Relaxed structures from a DFT study of CH2CHNH adsorbed on Al/Ni-terminated NiAl(110)

They can include metastable forms and reference structures, such as a clean host or a free molecule. Learned potentials proposed many of the starting structures, and made any amorphous part.

A slab (Al32C2H4NNi32), relaxed in rev-vdW-DF2 with the first 32 atoms held:
71
Lattice="9.9787 0 0 -3.3262 9.408 0 0 0 22.5" pbc="T T F"
Ni 0 0 6
Al 2.495 0 6
Ni 4.989 0 6
Al 7.484 0 6
Al -0.832 2.352 6
Ni 1.663 2.352 6
Al 4.158 2.352 6
Ni 6.652 2.352 6
Ni -1.663 4.704 6
Al 0.832 4.704 6
Ni 3.326 4.704 6
Al 5.821 4.704 6
Al -2.495 7.056 6
Ni 0 7.056 6
Al 2.495 7.056 6
Ni 4.989 7.056 6
Al 0.832 1.176 8.037
Ni 3.326 1.176 8.037
Al 5.821 1.176 8.037
Ni 8.316 1.176 8.037
Ni 0 3.528 8.037
Al 2.495 3.528 8.037
Ni 4.989 3.528 8.037
Al 7.484 3.528 8.037
Al -0.832 5.88 8.037
Ni 1.663 5.88 8.037
Al 4.158 5.88 8.037
Ni 6.653 5.88 8.037
Ni -1.663 8.232 8.037
Al 0.832 8.232 8.037
Ni 3.326 8.232 8.037
Al 5.821 8.232 8.037
Al 2.497 0.012 10.03
Al 4.187 2.344 10.041
Ni 1.699 2.37 10.008
Al 0.824 4.703 10.03
Ni 3.329 4.684 10.009
Al 5.819 4.694 10.043
Ni 8.304 4.716 10.023
Ni -0.026 7.049 10.014
Al 7.475 7.048 10.04
Ni 6.7 2.33 10.075
Al -0.804 2.371 10.052
Al 2.489 7.041 10.064
Ni 4.981 7.089 10.112
Ni 1.686 9.367 10.082
Ni 6.635 9.398 10.069
Al 4.156 9.39 10.152
Ni -1.689 8.252 11.937
Ni 3.353 1.2 11.967
Ni 8.407 1.333 12.042
Ni 4.999 3.517 11.989
Ni 0.046 3.59 11.985
Ni 1.591 5.828 11.963
Ni 6.621 5.867 11.969
Al 0.908 1.234 12.085
Al 5.813 1.169 12.1
Al 4.127 5.834 12.097
Al 0.684 8.216 12.119
Al 2.512 3.535 12.181
Al 7.496 3.564 12.178
Al -0.878 5.888 12.175
Ni 3.033 8.081 12.2
Al 5.897 8.215 12.191
N 5.115 9.35 13.537
C 3.752 9.035 13.885
C 3.385 7.689 14.163
H 8.993 0.252 14.346
H 6.511 0.434 14.378
H 4.188 6.981 14.404
H 2.448 7.491 14.688

A slab (Al32C2H4NNi32), relaxed in rev-vdW-DF2 with the first 32 atoms held:
71
Lattice="9.9787 0 0 -3.3262 9.408 0 0 0 22.5" pbc="T T F"
Ni 0 0 6
Al 2.495 0 6
Ni 4.989 0 6
Al 7.484 0 6
Al -0.832 2.352 6
Ni 1.663 2.352 6
Al 4.158 2.352 6
Ni 6.652 2.352 6
Ni -1.663 4.704 6
Al 0.832 4.704 6
Ni 3.326 4.704 6
Al 5.821 4.704 6
Al -2.495 7.056 6
Ni 0 7.056 6
Al 2.495 7.056 6
Ni 4.989 7.056 6
Al 0.832 1.176 8.037
Ni 3.326 1.176 8.037
Al 5.821 1.176 8.037
Ni 8.316 1.176 8.037
Ni 0 3.528 8.037
Al 2.495 3.528 8.037
Ni 4.989 3.528 8.037
Al 7.484 3.528 8.037
Al -0.832 5.88 8.037
Ni 1.663 5.88 8.037
Al 4.158 5.88 8.037
Ni 6.653 5.88 8.037
Ni -1.663 8.232 8.037
Al 0.832 8.232 8.037
Ni 3.326 8.232 8.037
Al 5.821 8.232 8.037
Ni 5.005 0.023 10.001
Al 7.495 0.009 10.037
Al 4.149 2.35 10.039
Ni 1.654 2.35 10.026
Ni 6.65 2.352 10.017
Al 9.138 2.352 10.037
Al 0.829 4.688 10.044
Ni 3.307 4.687 10.006
Al 2.498 7.067 10.016
Al 5.817 4.702 10.086
Ni 8.299 4.744 10.101
Ni -0.011 7.042 10.064
Ni 5.012 7.036 10.066
Al -2.491 7.055 10.137
Ni -3.293 9.397 10.059
Al -0.825 9.405 10.082
Ni 1.682 5.909 11.926
Ni 3.324 8.255 11.937
Ni 3.357 1.218 11.99
Ni 8.315 1.189 11.979
Ni -0.023 3.483 11.961
Ni 4.926 3.478 11.977
Al 7.449 3.519 12.126
Al -0.717 5.825 12.144
Al 4.057 5.855 12.089
Ni -1.615 8.312 12.097
Al 0.895 8.289 12.079
Al 5.776 8.269 12.091
Al 0.844 1.186 12.175
Al 5.833 1.187 12.173
Al 2.457 3.534 12.173
Ni 6.453 5.868 12.169
N -1.414 6.866 13.59
C 7.387 6.138 13.979
C 6.134 6.796 14.029
H 6.183 7.888 14.207
H -0.797 7.08 14.383
H 7.547 5.235 14.581
H 5.31 6.324 14.571

A slab (Al32C2H4NNi32), relaxed in rev-vdW-DF2 with the first 32 atoms held:
71
Lattice="9.9787 0 0 -3.3262 9.408 0 0 0 22.5" pbc="T T F"
Ni 0 0 6
Al 2.495 0 6
Ni 4.989 0 6
Al 7.484 0 6
Al -0.832 2.352 6
Ni 1.663 2.352 6
Al 4.158 2.352 6
Ni 6.652 2.352 6
Ni -1.663 4.704 6
Al 0.832 4.704 6
Ni 3.326 4.704 6
Al 5.821 4.704 6
Al -2.495 7.056 6
Ni 0 7.056 6
Al 2.495 7.056 6
Ni 4.989 7.056 6
Al 0.832 1.176 8.037
Ni 3.326 1.176 8.037
Al 5.821 1.176 8.037
Ni 8.316 1.176 8.037
Ni 0 3.528 8.037
Al 2.495 3.528 8.037
Ni 4.989 3.528 8.037
Al 7.484 3.528 8.037
Al -0.832 5.88 8.037
Ni 1.663 5.88 8.037
Al 4.158 5.88 8.037
Ni 6.653 5.88 8.037
Ni -1.663 8.232 8.037
Al 0.832 8.232 8.037
Ni 3.326 8.232 8.037
Al 5.821 8.232 8.037
Al 2.51 0.019 10.021
Al 4.16 2.338 10.041
Ni 1.674 2.353 10.019
Al 0.843 4.714 10.039
Ni 3.334 4.694 10.023
Ni 0.004 7.068 10.044
Ni -3.314 9.406 10.001
Ni 1.673 9.393 10.022
Al 4.157 9.377 10.025
Al -0.828 2.347 10.058
Ni 6.655 2.338 10.056
Al 5.844 4.7 10.104
Ni 8.319 4.689 10.15
Al -2.479 7.041 10.068
Al 2.509 7.045 10.051
Ni 5.018 7.027 10.062
Ni 8.296 1.106 11.924
Ni 0.054 3.55 11.932
Ni -1.615 8.329 11.921
Ni 3.324 1.169 11.976
Ni 4.946 3.465 11.966
Ni 1.674 5.875 11.984
Ni 3.341 8.201 11.977
Al 0.818 1.194 12.144
Al 4.163 5.845 12.142
Ni 6.71 5.904 12.083
Al 5.834 8.26 12.095
Al 5.81 1.13 12.158
Al 2.495 3.52 12.172
Al -0.789 5.92 12.205
Al 0.856 8.233 12.163
Al 7.446 3.43 12.25
H 6.696 5.979 13.842
C 7.837 5.964 14.01
N 7.914 3.588 14.137
H -1.877 6.888 14.532
H 8.23 2.764 14.652
C 8.218 4.755 14.666
H -1.146 4.795 15.575

A slab (Al32C2H4NNi32), relaxed in rev-vdW-DF2 with the first 32 atoms held:
71
Lattice="9.9787 0 0 -3.3262 9.408 0 0 0 22.5" pbc="T T F"
Ni 0 0 6
Al 2.495 0 6
Ni 4.989 0 6
Al 7.484 0 6
Al -0.832 2.352 6
Ni 1.663 2.352 6
Al 4.158 2.352 6
Ni 6.652 2.352 6
Ni -1.663 4.704 6
Al 0.832 4.704 6
Ni 3.326 4.704 6
Al 5.821 4.704 6
Al -2.495 7.056 6
Ni 0 7.056 6
Al 2.495 7.056 6
Ni 4.989 7.056 6
Al 0.832 1.176 8.037
Ni 3.326 1.176 8.037
Al 5.821 1.176 8.037
Ni 8.316 1.176 8.037
Ni 0 3.528 8.037
Al 2.495 3.528 8.037
Ni 4.989 3.528 8.037
Al 7.484 3.528 8.037
Al -0.832 5.88 8.037
Ni 1.663 5.88 8.037
Al 4.158 5.88 8.037
Ni 6.653 5.88 8.037
Ni -1.663 8.232 8.037
Al 0.832 8.232 8.037
Ni 3.326 8.232 8.037
Al 5.821 8.232 8.037
Ni 4.97 0.012 10.008
Al 7.485 0.005 10.024
Al -0.816 2.326 10.044
Ni 1.664 2.341 10.041
Al 4.146 2.342 10.042
Ni 6.642 2.352 10.017
Al 0.87 4.694 10.045
Ni 0.015 7.062 10.001
Al 2.499 7.055 10.019
Ni 6.653 9.373 10.048
Ni -1.632 4.689 10.07
Ni 3.375 4.711 10.056
Al 5.862 4.733 10.114
Al 7.477 7.018 10.103
Ni 4.99 7.058 10.089
Al -0.838 9.401 10.055
Ni 4.954 3.471 11.942
Ni 3.255 8.282 11.877
Ni 8.333 1.119 11.97
Ni 3.317 1.159 11.985
Ni 0.054 3.487 11.96
Ni 1.742 5.892 11.962
Ni -1.634 8.219 11.978
Al 7.556 3.4 12.103
Al -0.64 5.877 12.111
Al 0.838 1.137 12.187
Al 5.82 1.167 12.155
Al 2.511 3.521 12.176
Ni 6.999 5.714 12.173
Al 4.158 5.929 12.207
Al 0.841 8.237 12.162
Al 5.789 8.2 12.203
N 5.187 6.89 13.652
C 6.451 6.284 14.01
C 6.59 4.877 14.087
H 5.682 4.265 14.162
H 4.657 7.267 14.45
H 7.174 6.931 14.516
H 7.457 4.478 14.623

A slab (Al32C2H4NNi32), relaxed in rev-vdW-DF2 with the first 32 atoms held:
71
Lattice="9.9787 0 0 -3.3262 9.408 0 0 0 22.5" pbc="T T F"
Ni 0 0 6
Al 2.495 0 6
Ni 4.989 0 6
Al 7.484 0 6
Al -0.832 2.352 6
Ni 1.663 2.352 6
Al 4.158 2.352 6
Ni 6.652 2.352 6
Ni -1.663 4.704 6
Al 0.832 4.704 6
Ni 3.326 4.704 6
Al 5.821 4.704 6
Al -2.495 7.056 6
Ni 0 7.056 6
Al 2.495 7.056 6
Ni 4.989 7.056 6
Al 0.832 1.176 8.037
Ni 3.326 1.176 8.037
Al 5.821 1.176 8.037
Ni 8.316 1.176 8.037
Ni 0 3.528 8.037
Al 2.495 3.528 8.037
Ni 4.989 3.528 8.037
Al 7.484 3.528 8.037
Al -0.832 5.88 8.037
Ni 1.663 5.88 8.037
Al 4.158 5.88 8.037
Ni 6.653 5.88 8.037
Ni -1.663 8.232 8.037
Al 0.832 8.232 8.037
Ni 3.326 8.232 8.037
Al 5.821 8.232 8.037
Ni 9.969 0.01 10.023
Al -0.834 2.366 10.041
Ni 1.651 2.352 10.019
Al 0.816 4.685 10.021
Ni 3.314 4.708 10.001
Al 5.822 4.736 10.025
Ni 8.305 4.719 10.021
Ni -0.005 7.045 10.044
Al -0.844 9.398 10.038
Ni 4.985 0.016 10.149
Al 7.459 0.004 10.104
Al 4.154 2.357 10.058
Ni 6.649 2.367 10.056
Al 2.478 7.072 10.068
Ni 4.96 7.086 10.062
Al 7.469 7.068 10.051
Ni 3.27 1.155 11.931
Ni 5.008 3.601 11.923
Ni 1.614 5.784 11.921
Ni 8.357 1.24 11.966
Ni 0.001 3.536 11.976
Ni 6.636 5.912 11.977
Ni -1.675 8.238 11.984
Al 2.508 3.511 12.144
Al 4.144 5.854 12.096
Ni 3.266 8.209 12.084
Al 5.814 8.268 12.142
Al 0.83 1.185 12.172
Al 5.857 1.275 12.248
Al 7.494 3.575 12.158
Al -0.857 5.88 12.164
Al 0.787 8.193 12.205
H 3.279 8.139 13.846
C 2.139 8.153 14.012
N 5.382 1.121 14.132
H 1.873 7.23 14.536
H 5.061 1.945 14.644
C 1.752 9.363 14.663
H 1.134 9.324 15.57
